Relaxed structures: amorphous SiO2/HfO2 with an oxide layer of 75% Ta and 25% Nd

Each slab has the added oxide between SiO2 below and HfO2 above. Learned potentials melted, quenched and relaxed it. DFT then relaxed only its middle, for up to 12 steps.

A slab (Hf24Nd2O114Si24Ta6), relaxed in r2SCAN:
170
Lattice="10.5 0 0 0 10.5 0 0 0 29" pbc="T T F"
O 6.418 1.572 5.035
O 4.098 6.416 5.037
O 6.151 4.342 5.061
O 1.29 6.825 5.081
O 8.534 3.008 5.208
O 9.166 7.465 5.181
O 7.341 9.453 5.342
O 0.769 2.7 5.607
Si 6.956 3.012 5.605
O 6.619 6.899 5.613
O 4.811 10.078 5.601
O 10.021 4.987 5.67
Si 5.498 5.743 5.669
Si 6.309 0.128 5.795
Si 10.364 6.546 5.811
Si 2.75 7.057 5.776
Si 7.791 7.989 5.895
Si 9.867 3.431 6.016
O 2.774 8.665 6.006
O 2.642 0.963 6.066
Si 3.431 10.082 6.429
Si 2.055 2.389 6.564
O 3.116 3.634 6.584
O 6.863 2.955 7.238
O 5.06 5.32 7.175
O 2.64 6.227 7.169
O 6.517 0.387 7.38
O 10.346 6.828 7.422
Si 3.524 4.917 7.528
O 8.091 8.083 7.503
O 9.66 3.035 7.591
O 3.594 10.123 8.036
O 1.585 2.335 8.122
Si 6.589 1.735 8.265
Si 9.029 7.041 8.342
O 8.13 5.674 8.516
Si 0.384 3.348 8.682
O 0.83 4.983 8.846
O 5.244 2.278 9.059
O 3.518 4.379 9.07
O 2.031 7.728 9.159
Si 3.171 9.002 9.247
O 7.599 1.248 9.452
O 5.94 4.789 9.529
O 4.552 8.227 9.545
Si 1.038 6.477 9.57
O 9.979 7.351 9.71
Si 4.831 3.679 9.806
Si 7.241 5.598 9.894
O 10.399 2.878 10.111
O 6.927 7.207 10.086
O 8.882 9.533 10.353
O 2.667 9.967 10.412
Si 7.693 0.121 10.626
Si 5.766 8.202 10.622
O 6.347 9.71 10.766
O 8.018 4.918 11.074
O 1.1 6.149 11.15
Si 9.691 8.398 11.179
O 4.715 3.552 11.408
O 1.01 1.121 11.603
Si 0.491 2.636 11.604
O 0.606 9.002 11.625
Si 1.728 10.178 11.725
O 1.694 3.717 11.855
O 8.088 0.876 11.989
O 5.197 7.584 11.991
O 9.029 7.466 12.248
Si 1.762 5.256 12.355
O 3.257 5.769 12.476
O 9.787 2.97 12.62
O 4.984 1.496 12.96
Nd 8.919 5.308 13.022
O 2.632 10.097 13.038
Si 4.533 6.58 13.068
Ta 5.356 3.333 13.234
O 5.564 5.372 13.454
Ta 8.588 1.569 13.706
O 7.185 3.216 13.726
O 0.859 5.441 13.709
Hf 3.566 0.907 14.2
O 1.87 2.071 14.193
O 3.958 7.564 14.225
O 10.119 0.62 14.278
O 7.371 0.516 14.616
O 4.29 3.049 14.817
O 9.302 2.766 15.183
O 9.271 5.499 15.368
Ta 0.571 1.844 15.482
O 4.574 10.461 15.56
Ta 0.587 5.444 15.805
O 3.97 5.511 15.827
O 5.85 8.04 15.934
O 1.32 3.74 16.113
Ta 4.056 7.331 16.114
O 1.767 6.887 16.159
Hf 6.439 10.247 16.178
O 1.723 0.738 16.469
Nd 7.75 3.869 16.498
O 7.99 8.897 16.724
Hf 3.793 3.778 16.783
O 6.653 1.471 17.14
O 5.648 3.9 17.33
O 9.921 1.573 17.494
O 3.258 8.513 17.459
Ta 7.011 7.581 17.581
O 0.077 5.736 17.726
O 7.937 5.927 17.697
O 5.186 6.676 17.821
O 0.431 8.896 17.865
Hf 0.833 0.235 18.241
O 4.059 2.186 18.161
O 3.005 4.97 18.3
Hf 1.396 7.296 18.254
O 5.978 9.335 18.282
O 7.9 3.42 18.769
Hf 6.145 2.31 18.859
O 1.274 2.397 19.023
O 7.934 7.839 19.346
Hf 4.037 9.095 19.308
O 2.589 0.069 19.387
Hf 9.524 2.295 19.411
Hf 9.243 5.867 19.391
Hf 4.289 5.83 19.487
O 7.763 0.963 19.577
Hf 2.957 1.999 19.736
O 2.862 7.409 19.655
O 0.075 7.178 19.918
Hf 7.213 9.636 19.93
O 5.248 0.458 20.039
O 10.344 0.517 20.04
O 5.112 3.982 20.029
O 10.11 4.162 20.051
O 5.324 7.694 20.135
O 3.82 2.302 21.657
O 9.07 2.302 21.66
O 3.82 5.804 21.657
O 9.07 5.803 21.66
O 3.821 9.302 21.657
O 9.07 9.3 21.659
O 1.097 2.299 21.86
O 6.349 2.301 21.855
O 1.098 5.799 21.858
O 6.349 5.801 21.854
O 1.098 9.3 21.857
O 6.348 9.302 21.854
Hf 10.487 0.547 22.144
Hf 5.237 0.552 22.141
Hf 10.486 4.049 22.145
Hf 5.237 4.052 22.14
Hf 10.485 7.549 22.145
Hf 5.236 7.551 22.14
Hf 2.573 2.299 23.244
Hf 7.822 2.3 23.245
Hf 2.573 5.798 23.244
Hf 7.823 5.8 23.245
Hf 2.574 9.298 23.244
Hf 7.821 9.3 23.244
O 9.119 0.55 23.617
O 3.87 0.551 23.614
O 3.869 4.051 23.613
O 9.118 4.052 23.618
O 3.87 7.551 23.616
O 9.119 7.551 23.619
O 1.428 0.548 23.67
O 6.677 0.552 23.666
O 1.428 4.049 23.672
O 6.677 4.052 23.668
O 1.429 7.549 23.669
O 6.678 7.552 23.666

A slab (Hf24Nd2O114Si24Ta6), relaxed in r2SCAN:
170
Lattice="10.5 0 0 0 10.5 0 0 0 30" pbc="T T F"
O 5.259 4.156 5.434
O 2.559 4.74 5.364
O 4.433 6.752 5.378
O 10.474 4.151 5.701
Si 4.066 5.213 5.812
O 2.59 8.597 5.811
O 5.955 1.586 5.919
O 5.133 9.379 5.874
O 7.864 3.404 6.112
O 10.284 9.016 6.089
Si 4.122 8.143 6.217
Si 6.244 3.152 6.298
Si 1.242 4.993 6.316
O 0.971 6.608 6.347
O 7.634 10.082 6.375
Si 6.064 0.06 6.532
Si 1.165 8.214 6.519
Si 9.262 3.897 6.776
Si 8.955 9.348 7.015
O 3.843 5.244 7.411
O 9.126 5.378 7.418
O 8.441 7.936 7.588
O 5.896 3.523 7.844
O 4.256 7.725 7.815
O 1.379 4.453 7.868
O 5.434 0.229 8.032
O 9.848 2.943 7.991
O 1.408 8.662 8.052
O 6.817 6.023 8.192
O 9.446 10.3 8.229
Si 8.358 6.497 8.268
Si 3.867 6.323 8.605
Si 6.134 4.733 8.906
Si 0.545 3.571 8.965
O 7.445 1.185 9.277
O 2.484 6.658 9.387
Si 5.885 0.791 9.477
Si 1.831 8.156 9.5
Si 8.809 0.373 9.583
O 4.857 5.489 9.617
O 1.59 2.607 9.788
O 8.918 6.563 9.79
O 7.211 4.109 9.909
O 5.075 2.068 10.098
O 10.313 4.408 10.153
O 2.924 9.044 10.294
O 9.862 1.322 10.358
O 0.467 8.278 10.368
O 8.408 9.706 10.644
O 5.711 10.113 10.582
Si 9.565 5.608 10.936
Si 1.915 2.171 11.338
Si 7.382 3.917 11.497
O 2.205 0.597 11.641
Si 4.847 2.537 11.665
O 8.232 2.607 11.846
O 3.277 2.938 11.806
Si 2.731 9.569 11.822
Si 9.626 1.813 11.909
O 8.35 5.144 11.935
O 0.163 6.31 11.923
O 5.859 3.764 12.047
Si 0.305 7.93 11.951
Si 5.543 10.216 12.195
O 0.572 2.519 12.276
Si 8.495 9.688 12.264
O 5.287 1.266 12.568
O 9.415 8.414 12.637
O 1.632 8.625 12.602
O 4.166 9.441 12.59
O 9.337 0.478 12.762
O 6.953 9.663 12.88
O 8.934 2.737 14.511
O 5.828 2.821 14.861
O 2.835 3.649 14.878
Nd 0.464 3.565 15.318
O 6.36 7.771 15.391
O 8.943 10.041 15.362
Ta 7.53 3.491 15.499
O 6.218 5.025 15.743
O 8.97 5.019 15.694
O 5.632 0.027 15.794
Ta 4.403 3.764 15.834
Ta 7.098 9.453 15.805
O 1.629 9.974 15.867
Ta 10.472 10.447 16.479
O 0.357 1.761 16.797
O 4.095 5.447 16.756
Ta 5.623 6.632 16.85
Nd 3.607 10.441 16.998
O 4.116 2.485 17.147
O 7.629 2.74 17.134
O 0.204 7.087 17.223
O 4.432 8.126 17.233
Ta 9.401 5.77 17.397
O 7.589 6.643 17.418
O 0.304 4.294 17.452
O 7.524 9.26 17.534
O 10.268 9.68 18.121
O 8.699 4.592 18.815
O 2.466 9.264 18.825
O 2.395 1.375 18.878
Hf 0.734 2.804 18.901
O 5.655 6.621 18.907
O 2.449 3.914 19.035
O 5.781 3.972 19.008
O 5.824 1.417 19.079
O 2.343 6.722 19.133
Hf 0.724 7.973 19.128
O 9.356 1.834 19.159
O 9.335 7.033 19.245
Hf 7.42 7.966 19.194
Hf 4.12 2.784 19.342
Hf 7.489 2.821 19.286
O 5.731 9.106 19.316
Hf 4.012 8.006 19.432
O 0.389 4.241 20.392
O 7.938 9.536 20.366
Hf 2.29 0.131 20.537
Hf 5.846 0.13 20.593
Hf 9.431 0.359 20.569
Hf 2.257 5.303 20.554
Hf 5.789 5.296 20.598
Hf 9.241 5.45 20.618
O 0.517 9.496 20.573
O 4.068 4.212 20.87
O 7.541 4.175 20.908
O 3.954 9.493 20.883
O 4.066 1.507 20.986
O 7.555 1.488 21.016
O 0.701 1.559 20.966
O 0.592 6.732 21.005
O 4.119 6.731 21.035
O 7.421 6.778 20.953
O 2.318 0.373 22.683
O 5.816 0.374 22.683
O 9.32 0.374 22.684
O 2.316 5.624 22.682
O 5.818 5.625 22.682
O 9.319 5.624 22.681
O 2.318 2.899 22.875
O 5.818 2.9 22.878
O 9.315 2.9 22.875
O 2.317 8.151 22.874
O 5.818 8.151 22.877
O 9.317 8.15 22.875
Hf 0.566 1.785 23.165
Hf 4.067 1.784 23.166
Hf 7.566 1.785 23.166
Hf 0.566 7.035 23.164
Hf 4.067 7.036 23.164
Hf 7.567 7.036 23.165
Hf 2.318 4.37 24.265
Hf 5.818 4.371 24.265
Hf 9.317 4.371 24.265
Hf 2.318 9.62 24.266
Hf 5.818 9.621 24.267
Hf 9.319 9.62 24.267
O 0.568 0.415 24.64
O 4.067 0.414 24.641
O 7.567 0.413 24.64
O 0.566 5.665 24.638
O 4.066 5.665 24.638
O 7.569 5.664 24.638
O 0.567 3.224 24.688
O 4.067 3.224 24.691
O 7.567 3.223 24.693
O 0.568 8.473 24.69
O 4.066 8.473 24.69
O 7.568 8.472 24.692

A slab (Hf24Nd2O114Si24Ta6), relaxed in r2SCAN:
170
Lattice="10.5 0 0 0 10.5 0 0 0 30" pbc="T T F"
O 8.712 0.802 5.454
O 3.571 0.845 5.621
O 0.924 1.578 5.569
O 3.072 6.178 5.61
O 9.361 3.34 5.696
O 2.744 3.464 5.71
O 8.337 8.736 5.895
O 6.132 10.405 5.852
Si 9.87 1.815 6.034
O 0.664 5.128 6.017
Si 2.43 1.911 6.138
O 8.807 6.131 6.105
O 4.128 8.732 6.08
Si 7.721 10.218 6.197
Si 2.249 4.91 6.258
Si 9.651 4.77 6.44
Si 4.583 10.281 6.379
Si 3.612 7.319 6.666
Si 8.448 7.494 6.936
O 4.711 6.505 7.544
O 9.931 1.533 7.637
O 7.008 7.413 7.63
O 2.352 7.602 7.676
O 2.51 1.845 7.765
O 7.852 10.403 7.81
O 2.392 4.998 7.883
O 4.439 0.126 7.982
O 9.295 4.494 8.012
O 9.434 7.773 8.214
O 7.606 2.42 8.306
O 6.715 4.896 8.394
Si 6.062 6.389 8.405
Si 8.604 1.15 8.491
Si 2.115 6.365 8.715
Si 3.667 1.329 8.784
Si 7.96 3.932 8.765
O 4.771 2.489 9.16
O 0.681 6.343 9.425
Si 9.873 7.245 9.671
O 3.173 6.659 9.91
O 5.777 6.805 9.936
O 9.193 0.974 9.986
O 3.039 0.594 10.096
O 8.251 3.936 10.372
O 8.7 6.413 10.368
O 4.575 9.047 10.363
Si 4.433 7.431 10.552
Si 4.716 2.659 10.792
O 10.157 8.403 10.773
Si 4.107 10.404 11.129
O 5.588 3.896 11.213
O 5.155 1.138 11.388
O 3.22 2.962 11.363
Si 8.387 5.208 11.387
Si 9.526 1.017 11.558
O 0.308 0.025 11.98
O 4.233 7.258 12.161
Si 0.305 8.89 12.156
O 8.198 0.518 12.299
O 10.126 2.365 12.262
O 7.111 5.642 12.285
O 1.728 8.152 12.337
O 9.536 4.913 12.493
O 3.57 9.872 12.575
Si 2.825 3.32 12.909
O 1.482 4.25 12.861
Si 3.233 8.288 12.924
O 6.92 2.739 13.024
Si 10.461 3.75 13.112
Ta 5.991 4.34 13.111
O 4.095 4.185 13.515
O 10.101 8.796 13.625
O 2.48 2.002 13.743
Ta 7.159 1.016 13.891
O 5.887 10.191 14.21
Nd 0.688 0.907 14.472
O 3.473 8.124 14.493
O 10.271 3.284 14.667
O 8.728 0.53 14.843
O 6.558 4.649 14.883
Si 10.107 8.177 15.157
O 8.706 7.306 15.275
O 6.69 2.028 15.432
O 0.88 7.282 15.403
Hf 4.328 9.835 15.455
O 2.325 10.29 15.763
O 9.988 9.338 16.31
Nd 2.73 6.716 16.427
O 4.303 1.055 16.549
Hf 7.171 3.634 16.491
O 1.069 1.933 16.628
O 1.451 4.742 16.695
O 8.916 4.838 16.661
Ta 0.018 3.656 16.826
Hf 8.427 0.329 16.878
O 4.505 8.539 16.893
O 8.748 2.286 17
Ta 8.118 6.779 16.971
O 6.576 5.658 17.258
Ta 2.572 0.977 17.364
O 6.59 0.29 17.506
O 7.145 8.259 17.453
O 5.831 3.418 18.121
O 9.369 7.026 18.432
O 1.718 7.347 18.393
O 3.276 2.427 18.467
O 9.279 10.182 18.631
O 1.565 10.299 18.558
O 10.354 3.461 18.7
O 4.295 6.483 18.671
Hf 5.454 8.587 18.743
Hf 5.542 1.397 18.84
O 4.077 10.351 18.76
Hf 0.301 8.717 18.916
Ta 5.778 5.197 19.118
O 7.423 1.848 19.735
O 7.576 4.724 19.727
O 6.604 6.958 19.717
O 6.46 9.908 19.885
Hf 8.993 3.22 20.147
Hf 2.782 6.868 20.129
Hf 8.284 0.024 20.324
Hf 2.912 3.132 20.343
O 2.184 5 20.289
Hf 8.54 6.574 20.306
Hf 2.83 10.3 20.382
O 1.586 8.612 20.544
O 4.782 4.631 20.599
O 4.241 8.417 20.57
O 9.44 8.488 20.616
O 1.886 1.509 20.704
O 4.543 1.577 20.7
O 9.686 1.463 20.827
O 9.763 5.067 20.814
O 3.309 3.229 22.388
O 8.563 3.247 22.387
O 3.314 6.718 22.394
O 8.566 6.747 22.386
O 3.308 10.242 22.397
O 8.561 10.236 22.395
O 0.586 3.24 22.589
O 5.838 3.238 22.575
O 0.593 6.741 22.586
O 5.839 6.735 22.577
O 0.587 10.238 22.602
O 5.833 10.239 22.591
Hf 4.717 1.49 22.878
Hf 9.974 1.49 22.88
Hf 4.718 4.985 22.872
Hf 9.973 4.993 22.873
Hf 4.725 8.484 22.875
Hf 9.974 8.488 22.885
Hf 2.058 3.236 23.976
Hf 7.302 3.243 23.968
Hf 2.057 6.732 23.979
Hf 7.307 6.738 23.968
Hf 2.058 10.236 23.985
Hf 7.305 10.24 23.976
O 8.594 1.497 24.342
O 3.347 4.976 24.348
O 8.594 4.997 24.338
O 3.349 8.48 24.342
O 0.907 1.491 24.41
O 3.348 1.489 24.354
O 6.155 1.495 24.401
O 0.904 4.991 24.406
O 6.153 4.989 24.397
O 0.909 8.483 24.415
O 6.158 8.486 24.399
O 8.597 8.489 24.351

A slab (Hf24Nd2O114Si24Ta6), relaxed in r2SCAN:
170
Lattice="10.5 0 0 0 10.5 0 0 0 30" pbc="T T F"
O 4.519 5.859 5.381
O 6.736 7.377 5.52
O 4.384 8.617 5.482
O 4.951 3.143 5.715
O 5.227 0.574 5.917
O 8.844 5.83 5.858
Si 5.155 7.275 5.904
O 8.979 3.137 6.057
O 2.621 10.382 6.169
O 0.638 4.596 6.314
Si 4.517 4.554 6.372
Si 4.161 9.939 6.389
Si 8.043 7.101 6.455
O 9.036 8.365 6.516
O 8.569 0.456 6.563
O 1.422 2.11 6.624
Si 9.541 4.578 6.573
Si 5.426 1.963 6.732
Si 8.461 1.982 7.079
O 3.075 4.313 7.065
Si 1.598 0.597 7.205
Si 1.624 3.633 7.179
O 6.899 2.22 7.298
Si 9.264 9.726 7.353
O 0.322 10.137 7.398
O 5.689 4.797 7.479
O 5.017 7.252 7.53
O 7.51 6.721 7.952
O 4.37 9.854 8.028
O 4.508 1.939 8.086
O 9.303 4.631 8.207
Si 6.006 6.187 8.251
O 9.339 2.092 8.46
O 2.257 0.732 8.684
O 1.1 3.578 8.732
O 8.564 9.489 8.82
Si 3.866 0.668 8.87
Si 10.008 3.449 9.092
O 5.847 6.108 9.852
O 10.181 0.315 10.29
Si 9.076 9.602 10.38
O 4.101 0.764 10.453
O 9.968 8.238 10.617
O 10.076 3.064 10.665
Si 0.081 1.576 11.156
Si 5.828 6.816 11.303
O 4.84 8.098 11.26
O 1.442 6.66 11.439
O 1.655 1.475 11.507
O 8.048 9.842 11.58
Si 3.143 0.863 11.763
O 7.291 7.187 11.917
Si 0.137 7.533 11.883
O 3.015 4.551 12.364
O 5.291 5.77 12.418
O 3.117 9.865 12.387
O 9.719 1.416 12.538
Si 2.353 6.028 12.633
O 9.638 6.443 12.568
Si 4.122 8.588 12.667
O 3.799 1.954 12.765
O 0.521 8.729 12.97
O 3.27 7.266 13.135
Si 8.147 6.515 13.15
Si 3.522 3.405 13.426
O 7.449 5.094 13.59
O 5.249 8.982 13.71
Si 5.833 5.185 13.828
O 1.342 5.686 13.832
Nd 7.315 9.738 13.771
O 4.972 3.842 14.05
Ta 10.02 1.662 14.318
O 8.075 7.49 14.44
O 10.063 3.494 14.52
Si 0.745 9.278 14.475
O 2.416 3.219 14.625
O 1.006 0.44 14.663
O 8.593 0.928 15.033
O 2.081 8.652 15.145
O 6.045 1.016 15.156
O 5.592 6.118 15.166
Ta 0.897 4.627 15.341
O 9.899 9.017 15.3
O 10.099 5.837 15.846
O 2.42 5.74 16.176
Hf 9.173 7.483 16.392
Nd 2.584 1.643 16.54
Ta 2.424 7.488 16.609
O 4.287 8.021 16.734
Ta 5.947 1.694 16.786
O 7.36 3.096 16.792
Ta 6.006 6.923 16.823
O 7.301 8.42 16.778
O 0.955 3.436 16.893
O 4.459 2.945 16.974
O 7.619 5.837 17.104
O 4.385 0.321 17.167
O 0.651 7.936 17.219
O 5.259 5.789 18.199
O 6.633 0.595 18.309
Ta 7.901 4.14 18.282
O 2.168 10.364 18.425
O 9.631 5.183 18.501
O 2.633 7.855 18.621
O 9.185 7.857 18.607
Hf 4.121 9.401 18.551
O 9.455 10.383 18.643
O 2.493 2.53 18.741
O 9.288 2.784 18.726
O 2.439 5.07 18.735
O 5.872 8.229 18.777
Hf 4.156 3.928 18.923
O 6.148 3.23 18.98
Hf 0.717 3.921 18.966
Hf 0.56 9.175 18.977
Hf 7.685 9.289 18.969
O 7.521 5.397 19.869
O 4.316 0.196 20.064
Hf 9.362 6.459 20.137
Hf 2.447 1.18 20.225
Hf 9.394 1.316 20.215
Hf 6.105 1.534 20.217
Hf 2.488 6.481 20.222
Hf 5.806 6.661 20.186
O 0.652 5.4 20.449
O 0.692 0.125 20.477
O 7.658 0.09 20.51
O 4.252 5.342 20.473
O 0.642 7.895 20.534
O 0.684 2.635 20.601
O 4.205 2.647 20.619
O 7.666 7.876 20.629
O 4.134 7.898 20.658
O 7.772 2.591 20.77
O 2.444 1.486 22.321
O 5.937 1.484 22.322
O 9.431 1.484 22.323
O 2.441 6.742 22.296
O 5.934 6.737 22.3
O 9.433 6.739 22.297
O 2.441 4.012 22.506
O 5.936 4.01 22.516
O 9.437 4.01 22.512
O 2.443 9.269 22.494
O 5.946 9.267 22.497
O 9.441 9.267 22.495
Hf 0.689 2.898 22.804
Hf 4.188 2.895 22.808
Hf 7.686 2.896 22.809
Hf 4.193 8.15 22.776
Hf 7.691 8.149 22.779
Hf 0.692 8.152 22.774
Hf 2.444 0.228 23.898
Hf 5.944 0.228 23.901
Hf 9.441 0.228 23.9
Hf 2.44 5.49 23.885
Hf 5.937 5.49 23.892
Hf 9.438 5.49 23.887
O 0.688 6.782 24.246
O 0.691 1.523 24.273
O 4.19 1.522 24.283
O 7.686 1.524 24.284
O 0.691 4.343 24.321
O 4.185 4.34 24.328
O 7.689 4.343 24.327
O 4.186 6.782 24.253
O 7.686 6.783 24.255
O 0.693 9.58 24.312
O 4.194 9.578 24.312
O 7.695 9.579 24.318

A slab (Hf24Nd2O114Si24Ta6), relaxed in r2SCAN:
170
Lattice="10.5 0 0 0 10.5 0 0 0 30" pbc="T T F"
O 7.79 6.24 5.429
O 10.41 6.859 5.419
O 4.939 6.402 5.481
O 6.233 4.165 5.654
O 9.533 4.225 5.759
O 2.525 7.428 5.804
O 0.733 9.463 5.79
O 2.498 0.951 5.969
Si 6.339 5.727 5.984
Si 9.263 5.832 6.011
O 10.414 1.648 6.075
O 7.831 2.153 6.051
Si 0.988 7.881 6.139
O 5.089 1.95 6.213
Si 1.001 0.464 6.417
Si 6.422 2.822 6.521
Si 9.294 2.764 6.485
Si 3.802 6.824 6.596
Si 3.625 1.691 6.88
O 2.949 3.075 7.367
O 3.467 5.588 7.629
O 6.349 5.993 7.591
O 9.305 6.053 7.636
O 4.55 7.909 7.561
O 0.857 7.606 7.742
O 0.977 0.293 8.023
O 1.061 4.887 7.978
O 3.947 0.714 8.114
O 9.174 3.035 8.108
O 6.599 3.22 8.108
O 7.126 8.416 8.066
Si 2.572 4.368 8.241
Si 5.906 7.375 8.296
Si 0.24 6.236 8.371
O 9.079 9.995 8.754
O 6.504 0.295 8.859
Si 7.905 3.385 9.085
Si 7.565 9.588 9.085
Si 0.047 0.015 9.302
Si 5.055 0.785 9.263
O 8.053 4.837 9.712
O 2.851 3.972 9.778
O 10.296 6.265 9.932
O 5.772 7.202 9.902
O 10.391 1.403 10.139
O 0.892 9.497 10.218
O 7.699 2.308 10.291
O 7.394 9.133 10.602
O 4.699 1.194 10.69
Si 9.042 5.577 10.811
Si 6.793 7.702 11.093
Si 2.478 4.065 11.355
O 8.049 6.765 11.373
Si 0.183 1.744 11.697
O 2 5.558 11.675
Si 1.609 9.649 11.691
O 3.206 9.818 11.731
O 1.331 2.953 11.801
Si 7.594 2.089 11.909
O 9.505 4.558 11.912
O 3.846 3.694 12.256
O 0.866 0.445 12.371
O 6.773 0.791 12.36
O 9.213 2.028 12.432
O 5.855 8.168 12.361
O 1.209 8.291 12.447
O 6.705 3.351 12.502
O 5.575 5.691 12.54
Hf 4.876 0.069 12.611
Si 5.367 4.148 12.943
Ta 1.748 6.677 13.26
Si 5.187 7.04 13.394
O 3.58 7.163 13.41
O 10.261 6.332 13.643
O 4.043 1.398 13.811
Nd 10.073 3.962 14.164
O 1.971 4.853 14.187
Hf 2.98 3.126 14.389
O 4.918 9.591 14.386
O 4.974 4.002 14.494
O 1.212 2.32 14.656
O 5.789 7.009 14.855
Si 10.329 6.838 15.202
O 1.401 7.337 15.156
O 7.953 0.071 15.45
O 9.271 7.97 15.535
Ta 4.391 0.299 15.723
O 9.506 2.286 15.805
O 2.591 0.506 16.071
O 5.564 1.715 16.134
O 10.352 5.489 16.089
O 7.012 3.783 16.234
O 3.288 3.513 16.312
Hf 0.738 1.369 16.436
Hf 7.772 1.915 16.672
Ta 5.234 3.757 16.749
Hf 5.236 7.497 16.72
Ta 8.484 9.311 16.655
Nd 2.135 5.75 16.962
O 3.303 7.779 16.961
O 10.245 10.202 17.142
O 4.851 5.558 17.197
O 6.993 8.278 17.24
O 4.853 9.749 17.217
O 7.604 0.195 17.9
O 1.156 2.421 17.976
O 8.407 2.682 18.342
O 5.253 2.94 18.47
O 9.109 8.372 18.586
O 1.498 7.774 18.722
Hf 3.205 9.026 18.733
O 5.079 7.948 18.863
O 1.782 10.403 18.948
O 1.679 4.905 19.055
Hf 6.335 9.734 19.105
Ta 0.072 9.597 19.178
O 4.583 0.283 19.547
Hf 1.533 3.102 19.752
O 9.688 0.534 19.862
O 7.031 5.974 20.053
Ta 5.208 2.059 20.219
Hf 8.521 2.162 20.189
Hf 8.655 7.097 20.246
O 6.838 0.845 20.278
O 10.242 6.02 20.439
Hf 1.676 6.631 20.376
Hf 5.235 6.733 20.428
O 3.556 5.771 20.474
O 3.438 2.855 20.579
O 6.71 3.224 20.735
O 10.288 3.179 20.678
O 3.249 8.383 20.652
O 6.905 8.546 20.669
O 10.426 8.584 20.774
O 1.605 2.067 22.358
O 5.103 2.066 22.358
O 8.603 2.066 22.359
O 1.601 7.316 22.359
O 5.104 7.316 22.361
O 8.603 7.317 22.361
O 1.607 4.592 22.551
O 5.103 4.591 22.554
O 8.604 4.59 22.558
O 1.605 9.842 22.554
O 5.106 9.841 22.553
O 8.603 9.84 22.558
Hf 3.354 3.477 22.843
Hf 6.853 3.478 22.843
Hf 10.355 3.478 22.842
Hf 3.354 8.729 22.843
Hf 6.854 8.727 22.847
Hf 10.354 8.727 22.846
Hf 1.605 0.814 23.941
Hf 5.105 0.812 23.941
Hf 8.604 0.813 23.943
Hf 1.606 6.062 23.941
Hf 5.104 6.062 23.944
Hf 8.605 6.062 23.944
O 3.354 2.106 24.314
O 6.85 2.104 24.313
O 10.355 2.104 24.312
O 3.35 7.356 24.313
O 6.854 7.355 24.319
O 10.354 7.352 24.316
O 3.355 4.915 24.37
O 6.853 4.916 24.367
O 10.357 4.912 24.367
O 3.355 10.165 24.368
O 6.853 10.165 24.372
O 10.355 10.165 24.368
